Relaxed structures: Immm LiC(011) on P63/mmc InSe(0001)

8 cells of LiC(011) on 7 of InSe(0001), with [100] along [1-100]; the film is strained by −1.9% and −2.7% in the plane and +2.0% along its normal. The learned potential PET-MAD placed the film on the substrate, for up to three pairs of terminations. DFT then relaxed up to 6 Å on each side of the interface, with the rest of the substrate held and the rest of the film rigid, and the same atoms of each slab alone.

The interface (96 C, 42 In, 96 Li and 42 Se atoms), relaxed in r2SCAN+rVV10:
276
Lattice="0 6.9726 0 -14.0897 -3.4863 0 0 0 60.48" pbc="T T F"
Se -14.083 -1.156 7.716
Se -10.058 -1.156 7.716
Se -6.032 -1.156 7.716
Se -12.07 2.33 7.716
Se -8.045 2.33 7.716
Se -4.019 2.33 7.716
Se -2.006 5.816 7.716
In -12.071 -2.317 8.985
In -14.084 1.17 8.985
In -10.058 1.17 8.985
In -6.033 1.17 8.985
In -2.007 1.17 8.985
In -8.045 4.656 8.985
In -4.02 4.656 8.985
In -12.077 -2.324 11.783
In -10.064 1.162 11.783
In -6.038 1.162 11.783
In -2.013 1.162 11.783
In -8.051 4.648 11.783
In -4.026 4.648 11.783
In 0 4.648 11.783
Se -10.064 -1.162 13.051
Se -6.038 -1.162 13.051
Se -12.077 2.324 13.051
Se -8.051 2.324 13.051
Se -4.026 2.324 13.051
Se 0 2.324 13.051
Se -2.013 5.81 13.051
Se -12.077 -2.324 16.18
Se -10.064 1.162 16.18
Se -6.038 1.162 16.18
Se -2.013 1.162 16.18
Se -8.051 4.648 16.18
Se -4.026 4.648 16.18
Se 0 4.648 16.18
In -10.064 -1.162 17.447
In -6.038 -1.162 17.447
In -12.077 2.324 17.447
In -8.051 2.324 17.447
In -4.026 2.324 17.447
In 0 2.324 17.447
In -2.013 5.81 17.447
In -10.064 -1.162 20.238
In -6.038 -1.162 20.238
In -12.077 2.324 20.238
In -8.051 2.324 20.238
In -4.026 2.324 20.238
In 0 2.324 20.238
In -2.013 5.81 20.238
Se -12.077 -2.324 21.506
Se -10.064 1.162 21.506
Se -6.038 1.162 21.506
Se -2.013 1.162 21.506
Se -8.051 4.648 21.506
Se -4.026 4.648 21.506
Se 0 4.648 21.506
Se -10.064 -1.162 24.635
Se -6.038 -1.162 24.635
Se -12.077 2.324 24.635
Se -8.051 2.324 24.635
Se -4.026 2.324 24.635
Se 0 2.324 24.635
Se -2.013 5.81 24.635
In -12.072 -2.324 25.897
In -10.067 1.163 25.896
In -6.038 1.16 25.897
In -2.012 1.161 25.899
In -8.051 4.648 25.903
In -0.003 4.647 25.901
In -4.026 4.651 25.898
In -12.08 -2.328 28.682
In -14.085 1.164 28.694
In -10.065 1.159 28.679
In -6.041 1.161 28.689
In -2.011 1.154 28.687
In -8.046 4.646 28.694
In -4.024 4.649 28.678
Se -14.081 -1.173 29.958
Se -10.059 -1.159 29.952
Se -6.031 -1.17 29.959
Se -12.078 2.327 29.96
Se -8.061 2.316 29.96
Se -4.019 2.335 29.951
Se -2.022 5.804 29.961
Li -13.128 -2 32.836
Li -9.595 -0.297 32.82
Li -2.527 -0.293 32.834
Li -6.06 4.976 32.824
Li -13.086 1.481 32.855
Li -6.065 1.475 32.886
Li -9.575 3.208 32.872
Li -2.555 3.203 32.859
C -11.07 -2.038 33.285
C -7.535 -0.26 33.274
C -11.031 1.443 33.295
C -4.016 1.436 33.321
C -7.524 3.246 33.314
C -0.501 3.242 33.303
C -3.998 4.941 33.267
C -0.467 6.716 33.276
C -10.197 -2.022 34.181
C -13.705 -0.264 34.185
C -6.676 -0.272 34.183
C -10.166 1.464 34.197
C -3.122 1.46 34.194
C -13.702 3.215 34.188
C -6.642 3.222 34.198
C -3.147 4.954 34.184
Li -8.099 -2.003 34.684
Li -11.615 -0.283 34.684
Li -4.575 -0.29 34.684
Li -8.087 1.476 34.693
Li -1.041 1.476 34.688
Li -11.613 3.203 34.688
Li -4.562 3.207 34.692
Li -1.05 4.969 34.684
Li -9.965 -2.015 36.373
Li -13.484 -0.267 36.375
Li -6.442 -0.27 36.374
Li -9.958 1.471 36.381
Li -2.913 1.469 36.379
Li -13.483 3.217 36.377
Li -6.435 3.219 36.382
Li -2.918 4.959 36.374
C -11.37 -0.273 36.868
C -4.327 -0.275 36.869
C -7.847 1.473 36.868
C -0.801 1.473 36.867
C -11.37 3.212 36.868
C -4.324 3.213 36.867
C -7.849 4.96 36.869
C -0.804 4.961 36.868
C -10.581 -0.262 37.835
C -3.536 -0.262 37.835
C -7.058 1.481 37.835
C -0.013 1.482 37.835
C -10.581 3.225 37.835
C -3.536 3.225 37.835
C -7.058 4.968 37.835
C -0.013 4.968 37.835
Li -11.964 -2.047 38.308
Li -8.441 -0.304 38.308
Li -1.397 -0.304 38.308
Li -11.964 1.439 38.308
Li -4.919 1.439 38.308
Li -8.441 3.182 38.308
Li -1.397 3.182 38.308
Li -4.919 4.926 38.308
Li -13.835 -2.043 40.011
Li -10.313 -0.3 40.011
Li -3.268 -0.3 40.011
Li -13.835 1.443 40.011
Li -6.79 1.443 40.011
Li -10.313 3.186 40.011
Li -3.268 3.186 40.011
Li -6.79 4.93 40.011
C -11.692 -2.081 40.484
C -8.17 -0.338 40.484
C -11.692 1.405 40.484
C -4.647 1.405 40.484
C -8.17 3.148 40.484
C -1.125 3.148 40.484
C -4.647 4.891 40.484
C -1.125 6.635 40.484
C -10.939 -2.005 41.478
C -7.416 -0.262 41.478
C -10.939 1.481 41.478
C -3.894 1.481 41.478
C -7.416 3.225 41.478
C -0.372 3.225 41.478
C -3.894 4.968 41.478
C -0.372 6.711 41.478
Li -8.8 -2.047 41.951
Li -12.322 -0.304 41.951
Li -5.277 -0.304 41.951
Li -8.8 1.439 41.951
Li -1.755 1.439 41.951
Li -12.322 3.183 41.951
Li -5.277 3.182 41.951
Li -1.755 4.926 41.951
Li -10.671 -2.043 43.655
Li -7.149 -0.3 43.655
Li -10.671 1.443 43.655
Li -3.626 1.443 43.655
Li -7.149 3.186 43.655
Li -0.104 3.186 43.655
Li -3.626 4.93 43.655
Li -0.104 6.673 43.655
C -8.528 -2.081 44.128
C -12.05 -0.338 44.128
C -5.005 -0.338 44.128
C -8.528 1.405 44.128
C -1.483 1.405 44.128
C -12.05 3.148 44.128
C -5.005 3.148 44.128
C -1.483 4.891 44.128
C -11.297 -0.262 45.122
C -4.252 -0.262 45.122
C -7.775 1.481 45.122
C -0.73 1.482 45.122
C -11.297 3.225 45.122
C -4.252 3.225 45.122
C -7.775 4.968 45.122
C -0.73 4.968 45.122
Li -12.681 -2.047 45.595
Li -9.158 -0.304 45.595
Li -2.113 -0.304 45.595
Li -12.681 1.439 45.595
Li -5.636 1.439 45.595
Li -9.158 3.182 45.595
Li -2.113 3.182 45.595
Li -5.636 4.926 45.595
Li -11.029 -0.3 47.298
Li -3.985 -0.3 47.298
Li -7.507 1.443 47.298
Li -0.462 1.443 47.298
Li -11.029 3.186 47.298
Li -3.985 3.186 47.298
Li -7.507 4.93 47.298
Li -0.462 4.93 47.298
C -12.409 -2.081 47.771
C -8.886 -0.338 47.771
C -1.841 -0.338 47.771
C -12.409 1.405 47.771
C -5.364 1.405 47.771
C -8.886 3.148 47.771
C -1.841 3.148 47.771
C -5.364 4.891 47.771
C -11.619 -2.072 48.735
C -8.096 -0.329 48.735
C -11.619 1.414 48.735
C -4.574 1.414 48.735
C -8.096 3.157 48.735
C -1.052 3.157 48.735
C -4.574 4.9 48.735
C -1.052 6.643 48.735
Li -9.495 -2.075 49.231
Li -13.017 -0.332 49.231
Li -5.972 -0.332 49.231
Li -9.495 1.412 49.231
Li -2.45 1.412 49.231
Li -13.017 3.155 49.231
Li -5.972 3.155 49.231
Li -2.45 4.898 49.231
Li -11.373 -2.064 50.927
Li -7.851 -0.32 50.927
Li -11.373 1.423 50.927
Li -4.328 1.423 50.927
Li -7.851 3.166 50.927
Li -0.806 3.166 50.927
Li -4.328 4.909 50.927
Li -0.806 6.652 50.927
C -9.259 -2.066 51.424
C -12.782 -0.323 51.424
C -5.737 -0.323 51.424
C -9.259 1.421 51.424
C -2.214 1.421 51.424
C -12.782 3.164 51.424
C -5.737 3.164 51.424
C -2.214 4.907 51.424
C -8.421 -2.069 52.347
C -11.943 -0.326 52.347
C -4.898 -0.326 52.347
C -8.421 1.417 52.347
C -1.376 1.417 52.347
C -11.943 3.161 52.347
C -4.898 3.161 52.347
C -1.376 4.904 52.347
Li -13.395 -2.066 52.753
Li -9.872 -0.323 52.753
Li -2.827 -0.323 52.753
Li -13.395 1.42 52.753
Li -6.35 1.42 52.753
Li -9.872 3.164 52.753
Li -2.827 3.164 52.753
Li -6.35 4.907 52.753

The strained slab of Immm LiC(011) alone (96 C and 96 Li atoms), relaxed in r2SCAN+rVV10:
192
Lattice="0 6.9726 0 -14.0897 -3.4863 0 0 0 33.6" pbc="T T F"
Li -13.093 -2.014 6.854
Li -9.571 -0.271 6.853
Li -2.525 -0.271 6.854
Li -13.093 1.472 6.854
Li -6.048 1.472 6.854
Li -9.57 3.215 6.854
Li -2.525 3.215 6.854
Li -6.048 4.958 6.854
C -11.028 -2.014 7.267
C -7.506 -0.271 7.268
C -11.028 1.472 7.268
C -3.983 1.472 7.268
C -7.506 3.215 7.268
C -0.461 3.215 7.268
C -3.983 4.958 7.268
C -0.461 6.702 7.268
C -10.176 -2.013 8.183
C -13.699 -0.27 8.182
C -6.654 -0.27 8.182
C -10.176 1.473 8.182
C -3.131 1.473 8.182
C -13.698 3.216 8.182
C -6.654 3.216 8.182
C -3.131 4.959 8.182
Li -11.602 -0.27 8.684
Li -4.557 -0.27 8.684
Li -8.08 1.473 8.684
Li -1.035 1.473 8.684
Li -11.602 3.216 8.684
Li -4.557 3.216 8.684
Li -8.08 4.959 8.684
Li -1.034 4.959 8.684
Li -9.947 -2.006 10.374
Li -13.469 -0.263 10.374
Li -6.425 -0.263 10.374
Li -9.947 1.48 10.374
Li -2.902 1.48 10.374
Li -13.469 3.223 10.374
Li -6.424 3.223 10.374
Li -2.902 4.967 10.374
C -11.355 -0.264 10.863
C -4.31 -0.264 10.863
C -7.832 1.479 10.863
C -0.787 1.479 10.863
C -11.355 3.222 10.863
C -4.31 3.223 10.863
C -7.832 4.966 10.863
C -0.787 4.966 10.863
C -14.084 -1.995 11.828
C -10.562 -0.252 11.828
C -3.517 -0.252 11.828
C -14.084 1.491 11.828
C -7.039 1.491 11.828
C -10.562 3.234 11.828
C -3.517 3.234 11.828
C -7.039 4.977 11.828
Li -11.945 -2.037 12.301
Li -8.423 -0.294 12.301
Li -1.378 -0.294 12.301
Li -11.945 1.449 12.301
Li -4.9 1.449 12.301
Li -8.423 3.192 12.301
Li -1.378 3.192 12.301
Li -4.9 4.935 12.301
Li -13.816 -2.034 14.004
Li -10.294 -0.29 14.004
Li -3.249 -0.29 14.004
Li -13.816 1.453 14.004
Li -6.772 1.453 14.004
Li -10.294 3.196 14.004
Li -3.249 3.196 14.004
Li -6.772 4.939 14.004
C -11.673 -2.072 14.477
C -8.151 -0.329 14.477
C -11.673 1.415 14.477
C -4.628 1.415 14.477
C -8.151 3.158 14.477
C -1.106 3.158 14.477
C -4.628 4.901 14.477
C -1.106 6.644 14.477
C -10.92 -1.995 15.471
C -7.398 -0.252 15.471
C -10.92 1.491 15.471
C -3.875 1.491 15.471
C -7.398 3.234 15.471
C -0.353 3.234 15.471
C -3.875 4.977 15.471
C -0.353 6.72 15.471
Li -8.781 -2.037 15.944
Li -12.303 -0.294 15.944
Li -5.259 -0.294 15.944
Li -8.781 1.449 15.944
Li -1.736 1.449 15.944
Li -12.303 3.192 15.944
Li -5.259 3.192 15.944
Li -1.736 4.935 15.944
Li -10.652 -2.034 17.648
Li -7.13 -0.29 17.648
Li -10.652 1.453 17.648
Li -3.607 1.453 17.648
Li -7.13 3.196 17.648
Li -0.085 3.196 17.648
Li -3.607 4.939 17.648
Li -0.085 6.682 17.648
C -8.509 -2.072 18.121
C -12.032 -0.329 18.121
C -4.987 -0.329 18.121
C -8.509 1.415 18.121
C -1.464 1.415 18.121
C -12.032 3.158 18.121
C -4.987 3.158 18.121
C -1.464 4.901 18.121
C -11.278 -0.252 19.115
C -4.233 -0.252 19.115
C -7.756 1.491 19.115
C -0.711 1.491 19.115
C -11.278 3.234 19.115
C -4.233 3.234 19.115
C -7.756 4.977 19.115
C -0.711 4.977 19.115
Li -12.662 -2.037 19.587
Li -9.139 -0.294 19.587
Li -2.094 -0.294 19.587
Li -12.662 1.449 19.587
Li -5.617 1.449 19.587
Li -9.139 3.192 19.587
Li -2.094 3.192 19.587
Li -5.617 4.935 19.587
Li -11.011 -0.29 21.291
Li -3.966 -0.29 21.291
Li -7.488 1.453 21.291
Li -0.443 1.453 21.291
Li -11.011 3.196 21.291
Li -3.966 3.196 21.291
Li -7.488 4.939 21.291
Li -0.443 4.939 21.291
C -12.39 -2.072 21.764
C -8.867 -0.329 21.764
C -1.823 -0.329 21.764
C -12.39 1.415 21.764
C -5.345 1.415 21.764
C -8.867 3.158 21.764
C -1.823 3.158 21.764
C -5.345 4.901 21.764
C -11.6 -2.063 22.728
C -8.078 -0.32 22.728
C -11.6 1.423 22.728
C -4.555 1.423 22.728
C -8.078 3.167 22.728
C -1.033 3.167 22.728
C -4.555 4.91 22.728
C -1.033 6.653 22.728
Li -9.476 -2.065 23.224
Li -12.998 -0.322 23.224
Li -5.954 -0.322 23.224
Li -9.476 1.421 23.224
Li -2.431 1.421 23.224
Li -12.998 3.164 23.224
Li -5.954 3.164 23.224
Li -2.431 4.907 23.224
Li -11.354 -2.054 24.92
Li -7.832 -0.311 24.92
Li -11.354 1.432 24.92
Li -4.31 1.432 24.92
Li -7.832 3.175 24.92
Li -0.787 3.175 24.92
Li -4.31 4.919 24.92
Li -0.787 6.662 24.92
C -9.24 -2.056 25.417
C -12.763 -0.313 25.417
C -5.718 -0.313 25.417
C -9.24 1.43 25.417
C -2.196 1.43 25.417
C -12.763 3.173 25.417
C -5.718 3.173 25.417
C -2.196 4.916 25.417
C -8.402 -2.059 26.34
C -11.924 -0.316 26.34
C -4.879 -0.316 26.34
C -8.402 1.427 26.34
C -1.357 1.427 26.34
C -11.924 3.17 26.34
C -4.879 3.17 26.34
C -1.357 4.913 26.34
Li -13.376 -2.056 26.746
Li -9.853 -0.313 26.746
Li -2.808 -0.313 26.746
Li -13.376 1.43 26.746
Li -6.331 1.43 26.746
Li -9.853 3.173 26.746
Li -2.808 3.173 26.746
Li -6.331 4.916 26.746
